Relaxed point defects in CaSnGeO5 (C2/c)

Each is one defect in a periodic cell, named by the atoms that it adds and removes. Nearby atoms may have rearranged, and its site needn't be the most stable one. Unless it was free, the lattice is the bulk crystal's, which may come from another functional.

One O vacancy (Ca10Ge10O49Sn10, charge +1, atomic moments summing to 0.7 μB), loosely relaxed in r2SCAN:
79
Lattice="6.3126 4.5484 -6.6405 7.2643 4.5484 6.6874 10.1827 -4.5484 0.0351" pbc="T T T"
O 15.685 0.793 -4.986
Ge 12.334 1.789 -4.946
Ca 8.875 3.052 -4.883
O 4.39 2.701 -4.158
O 11.104 2.802 -4.224
O 9.667 5.165 -3.726
O 13.21 1.159 -3.47
Sn 8.247 0.006 -3.29
Sn 15.192 -0.04 -3.285
Sn 11.595 4.58 -3.287
O 6.915 3.979 -2.874
O 10.242 -0.491 -2.805
O 13.576 4.02 -2.706
O 8.716 1.889 -2.499
O 12.107 6.427 -2.466
O 15.537 1.827 -2.381
Ge 13.879 2.387 -2.186
Ge 10.942 -1.665 -1.676
O 14.254 -0.748 -1.69
Ca 4.183 1.52 -1.734
Ca 14.358 6.064 -1.663
O 7.567 -0.78 -1.627
Ge 7.562 2.896 -1.617
Ge 21.096 2.906 -1.613
O 10.925 3.708 -1.633
Ca 17.73 1.547 -1.526
O 17.922 3.794 -1.54
Ca 10.71 1.452 -1.302
O 9.765 -2.664 -0.801
O 6.354 1.936 -0.761
O 13.097 1.863 -0.707
O 9.802 6.448 -0.702
O 16.572 6.497 -0.696
O 4.866 -0.456 -0.536
O 8.263 4.03 -0.465
O 21.788 4.074 -0.482
O 11.599 -0.625 -0.391
Sn 6.793 0.035 0.01
Sn 10.23 4.531 0.027
Sn 13.581 -0.038 0.053
Sn 16.96 4.54 0.063
O 8.791 0.614 0.438
O 1.909 0.503 0.554
O 15.527 0.454 0.582
O 12.189 5.007 0.57
O 7.23 -1.864 0.775
O 14.01 -1.938 0.79
O 17.425 2.571 0.832
O 18.912 4.998 0.84
O 13.975 7.188 0.81
O 10.619 2.641 0.869
Ca 9.596 -1.495 1.413
O 6.126 0.781 1.717
O 12.823 0.771 1.692
Ge 9.435 1.648 1.741
Ge 16.233 1.615 1.718
Ge 2.646 1.659 1.672
Ca 19.611 2.932 1.701
O 9.467 5.268 1.689
O 16.064 5.331 1.687
Ge 12.842 6.183 1.72
Ca 5.996 3.024 1.787
Ca 12.764 3.016 1.868
O 11.645 -1.883 2.555
O 8.262 2.623 2.623
O 15.068 2.648 2.579
O 10.138 0.485 2.874
O 16.941 0.55 2.952
O 13.505 5.147 2.997
Sn 12.125 -0.015 3.359
Sn 8.73 4.532 3.361
O 14.12 -0.591 3.76
O 10.704 3.991 3.809
O 19.377 1.905 4.122
O 12.577 1.9 4.154
Ca 14.86 1.511 4.894
Ge 11.415 2.922 5.037
O 8.031 3.762 5.032
Sn 7.241 4.531 6.665

O in place of one Sn atom (Ca10Ge10O51Sn9, charge +2, atomic moments summing to 1.7 μB), loosely relaxed in r2SCAN:
80
Lattice="6.3126 4.5484 -6.6405 7.2643 4.5484 6.6874 10.1827 -4.5484 0.0351" pbc="T T T"
O 7.708 5.06 -5.512
O 16.644 0.84 -5.117
Ge 12.44 1.678 -5.009
Ca 8.933 2.951 -4.865
O 4.499 2.689 -4.14
O 13.359 0.509 -4.043
O 11.277 2.575 -4.028
O 9.722 5.014 -3.868
Sn 8.243 -0.006 -3.294
Sn 11.694 4.485 -3.302
Sn 15.094 -0.056 -3.221
O 10.261 -0.47 -2.822
O 6.845 4.087 -2.803
O 13.622 4.048 -2.725
O 8.654 1.939 -2.563
O 15.502 1.867 -2.643
O 12.069 6.409 -2.549
Ca 4.198 1.491 -1.777
Ge 14.334 2.826 -1.677
Ge 21.071 2.847 -1.7
Ge 10.841 -1.629 -1.599
O 14.234 -0.813 -1.634
O 7.503 -0.723 -1.632
Ge 7.541 2.934 -1.616
O 10.855 3.796 -1.648
O 17.702 3.81 -1.593
Ca 10.808 1.535 -1.506
Ca 17.655 1.574 -1.473
Ca 14.169 5.917 -1.282
O 13.123 1.825 -0.849
O 6.335 1.958 -0.764
O 9.597 -2.478 -0.731
O 16.489 6.415 -0.705
O 9.77 6.525 -0.704
O 21.96 4.012 -0.52
O 11.562 -0.557 -0.36
O 4.799 -0.508 -0.447
O 15.043 3.82 -0.385
O 8.239 4.045 -0.426
Sn 6.784 0.043 0.021
Sn 13.534 -0.025 0.032
Sn 10.22 4.585 0.047
Sn 16.986 4.536 0.076
O 12.195 5.114 0.449
O 15.518 0.528 0.502
O 8.744 0.702 0.458
O 18.96 5.091 0.542
O 13.944 -1.997 0.743
O 7.289 -1.835 0.805
O 14.171 7.001 0.848
O 17.43 2.62 0.85
O 10.655 2.716 0.878
Ca 9.608 -1.389 1.416
Ca 6.106 3.017 1.601
Ca 12.944 3.024 1.596
O 6.084 0.777 1.698
O 12.899 0.769 1.722
Ge 16.22 1.641 1.699
Ge 9.449 1.726 1.731
O 16.24 5.271 1.73
O 9.55 5.378 1.727
Ge 12.916 6.166 1.704
Ca 19.605 3.064 1.794
Ge 12.887 -2.796 1.873
O 15.092 2.621 2.642
O 8.276 2.715 2.627
O 11.717 -1.824 2.708
O 10.164 0.525 2.805
O 16.936 0.508 2.871
O 13.486 5.006 2.926
Sn 8.685 4.603 3.319
Sn 12.093 0.095 3.404
O 14.08 -0.477 3.894
O 10.486 4.03 4.041
O 12.521 1.974 4.151
O 19.28 1.843 4.284
Ca 14.815 1.589 5.001
O 7.552 3.673 5.002
Ge 11.341 2.895 5.095
O 6.937 4.193 6.064

O in place of one Sn atom (Ca10Ge10O51Sn9, charge +4), loosely relaxed in r2SCAN:
80
Lattice="6.3126 4.5484 -6.6405 7.2643 4.5484 6.6874 10.1827 -4.5484 0.0351" pbc="T T T"
Ge 12.419 1.657 -5
Ca 9.002 2.98 -4.951
O 4.534 2.704 -4.188
O 11.241 2.593 -4.087
O 13.292 0.475 -3.995
O 9.646 5.015 -3.967
Sn 8.214 -0.01 -3.259
Sn 11.655 4.493 -3.344
Sn 15.002 -0.097 -3.129
O 13.644 3.968 -2.851
O 10.221 -0.502 -2.783
O 6.791 4.077 -2.846
O 15.444 1.843 -2.611
O 8.661 1.925 -2.581
O 12.09 6.405 -2.522
Ca 4.254 1.44 -1.763
Ge 11.072 -1.551 -1.666
Ge 7.525 2.92 -1.669
O 10.885 3.771 -1.686
Ge 10.844 7.345 -1.747
O 7.638 -0.778 -1.555
Ge 14.278 2.838 -1.639
O 17.688 3.773 -1.574
Ca 14.341 5.954 -1.595
O 14.216 -0.871 -1.546
Ca 10.789 1.528 -1.449
Ca 17.602 1.533 -1.45
O 9.924 -2.723 -0.751
O 13.114 1.833 -0.782
O 6.369 1.911 -0.784
O 9.702 6.439 -0.786
O 16.51 6.448 -0.648
O 15.026 3.911 -0.453
O 8.217 4.007 -0.452
O 4.846 -0.52 -0.447
O 11.63 -0.529 -0.369
O 21.787 3.85 -0.309
O 13.099 8.371 -0.2
Sn 6.82 0.016 0.044
Sn 10.204 4.541 -0.011
Sn 13.587 0.006 0.12
Sn 16.964 4.533 0.08
O 1.617 0.992 0.371
O 10.432 -3.138 0.511
O 15.563 0.587 0.527
O 12.152 5.056 0.491
O 18.938 5.104 0.521
O 8.754 0.612 0.621
O 7.324 -1.909 0.81
O 14.199 6.859 0.806
O 14.053 -1.848 0.936
O 10.615 2.693 0.873
O 17.436 2.663 0.903
Ca 6.14 3.033 1.569
Ca 19.715 3.054 1.587
O 9.551 5.37 1.648
O 6.096 0.788 1.695
Ca 12.898 3.003 1.663
O 16.128 5.283 1.716
Ge 12.892 6.087 1.717
Ge 12.835 -2.753 1.794
O 12.83 0.777 1.762
Ge 9.449 1.739 1.797
Ge 16.251 1.668 1.762
Ca 9.326 -1.322 1.996
O 11.622 -1.86 2.686
O 15.085 2.621 2.682
O 8.272 2.72 2.74
O 16.973 0.521 2.939
O 10.126 0.646 3.017
O 13.453 5 3.004
Sn 8.748 4.648 3.251
Sn 12.09 0.063 3.438
O 14.082 -0.456 3.949
O 10.47 4.016 4.073
O 19.394 1.899 4.152
O 12.542 1.958 4.179
Ca 14.748 1.555 5.048
Ge 11.368 2.883 5.112
O 7.351 3.807 5.302

O in place of one Sn atom (Ca10Ge10O51Sn9, charge +3, atomic moments summing to 0.9 μB), loosely relaxed in r2SCAN:
80
Lattice="6.3126 4.5484 -6.6405 7.2643 4.5484 6.6874 10.1827 -4.5484 0.0351" pbc="T T T"
Ge 12.417 1.649 -5.008
Ca 8.982 2.966 -4.966
O 4.502 2.704 -4.175
O 11.243 2.578 -4.078
O 13.284 0.472 -3.989
O 9.639 4.993 -3.973
Sn 8.236 -0.003 -3.266
Sn 11.635 4.481 -3.342
Sn 14.998 -0.093 -3.128
O 13.63 3.973 -2.812
O 6.781 4.082 -2.839
O 10.232 -0.516 -2.742
O 15.443 1.847 -2.62
O 8.658 1.937 -2.57
O 12.05 6.382 -2.563
Ca 4.262 1.429 -1.814
Ge 7.521 2.932 -1.659
O 10.87 3.79 -1.662
Ge 10.883 7.369 -1.731
Ge 11.046 -1.573 -1.603
O 7.611 -0.776 -1.578
Ge 14.281 2.825 -1.63
O 17.652 3.789 -1.582
O 14.202 -0.882 -1.548
Ca 17.636 1.553 -1.481
Ca 10.785 1.533 -1.443
Ca 14.24 5.905 -1.441
O 13.104 1.811 -0.806
O 6.366 1.921 -0.777
O 9.88 -2.689 -0.694
O 16.5 6.434 -0.652
O 9.75 6.494 -0.716
O 4.834 -0.516 -0.461
O 8.223 4.041 -0.473
O 21.948 3.973 -0.511
O 15.016 3.86 -0.4
O 13.262 8.47 -0.442
O 11.625 -0.529 -0.33
Sn 6.815 0.014 0.033
Sn 10.197 4.564 0.03
Sn 13.58 -0.006 0.117
Sn 16.971 4.53 0.095
O 15.548 0.579 0.509
O 1.529 0.928 0.496
O 12.167 5.085 0.481
O 18.958 5.08 0.517
O 10.388 -3.036 0.625
O 8.757 0.61 0.587
O 7.315 -1.899 0.819
O 14.199 6.919 0.833
O 14.029 -1.858 0.946
O 17.434 2.642 0.884
O 10.628 2.693 0.852
Ca 6.109 3.017 1.612
O 6.09 0.764 1.691
Ge 16.233 1.665 1.739
Ca 12.89 3.024 1.684
Ca 19.66 3.025 1.664
O 9.514 5.337 1.712
O 16.215 5.271 1.748
Ge 12.896 6.136 1.71
Ge 12.809 -2.773 1.799
O 12.855 0.794 1.766
Ge 9.448 1.742 1.768
Ca 9.337 -1.307 1.985
O 8.255 2.723 2.649
O 11.643 -1.865 2.74
O 15.077 2.637 2.659
O 16.927 0.542 2.936
O 10.151 0.646 2.969
O 13.469 5.035 2.987
Sn 8.683 4.605 3.343
Sn 12.098 0.07 3.438
O 14.062 -0.475 3.943
O 10.5 3.993 4.023
O 19.371 1.873 4.212
O 12.553 1.95 4.2
Ca 14.802 1.544 5.012
O 7.563 3.63 5.036
Ge 11.353 2.876 5.106

Sn in place of one O atom (Ca10Ge10O49Sn11, charge -3, atomic moments summing to 0.5 μB), loosely relaxed in r2SCAN:
80
Lattice="6.3126 4.5484 -6.6405 7.2643 4.5484 6.6874 10.1827 -4.5484 0.0351" pbc="T T T"
Ca 8.881 3.012 -5.061
O 15.76 0.81 -5.033
Ge 12.344 1.692 -5.028
O 4.389 2.686 -4.093
O 11.2 2.709 -4.093
O 9.661 5.067 -3.996
O 12.919 0.497 -3.857
Sn 14.969 0.073 -3.269
Sn 11.58 4.606 -3.276
O 7.065 3.73 -3.009
O 10.243 -0.582 -2.858
O 13.368 4.211 -2.475
O 11.829 6.529 -2.536
O 8.785 1.704 -2.328
Sn 16.177 2.269 -2.124
Ca 8.474 5.524 -2.095
Ca 11.004 1.487 -1.96
Ca 4.207 1.52 -1.799
O 18.939 3.299 -1.766
Ge 10.928 -1.691 -1.684
O 14.065 -0.834 -1.657
Ge 20.806 3.071 -1.678
O 10.601 3.818 -1.705
O 7.521 -0.751 -1.604
Ge 7.577 2.778 -1.616
Ca 14.12 6.104 -1.388
Ge 14.056 3.063 -1.263
O 9.673 -2.653 -0.874
O 6.313 1.868 -0.797
O 12.844 1.87 -0.701
O 16.334 6.73 -0.643
O 4.847 -0.512 -0.468
O 10.008 6.335 -0.534
O 11.504 -0.622 -0.389
O 8.226 3.9 -0.392
O 21.599 4.11 -0.44
Sn 13.51 0.007 0.02
Sn 16.837 4.513 -0.048
Sn 6.779 0.04 0.061
O 14.425 4.11 0.136
Sn 10.199 4.45 0.169
O 1.899 0.482 0.331
O 18.907 5.276 0.379
O 15.437 0.539 0.627
O 8.724 0.589 0.574
O 14.083 -1.918 0.725
O 12.083 5.009 0.69
O 13.892 7.184 0.775
O 7.272 -1.804 0.894
O 10.646 2.651 1.004
O 17.435 2.732 1.071
Ca 9.656 -1.468 1.289
Ge 2.669 1.623 1.416
Ca 19.682 3.055 1.47
O 6.061 0.828 1.725
O 12.781 0.82 1.653
Ge 16.252 1.648 1.748
Ge 9.473 1.607 1.81
Ca 12.904 3.062 1.756
O 9.428 5.321 1.76
O 16.268 5.349 1.754
Ge 12.818 6.191 1.771
Ca 5.897 3.105 1.954
O 11.761 -1.852 2.306
O 8.294 2.578 2.698
O 15.071 2.601 2.71
O 10.25 0.41 2.871
O 17.007 0.529 2.884
O 13.549 5.143 3
Sn 12.268 -0.051 3.322
Sn 8.723 4.514 3.393
Sn 15.538 4.515 3.381
O 14.436 -0.29 3.529
O 10.693 4.025 3.861
O 12.469 1.868 4.194
O 19.379 1.799 4.276
Ca 14.718 1.573 4.999
O 7.801 3.755 4.969
Ge 11.326 2.907 5.091
Sn 17.294 -0.01 6.644
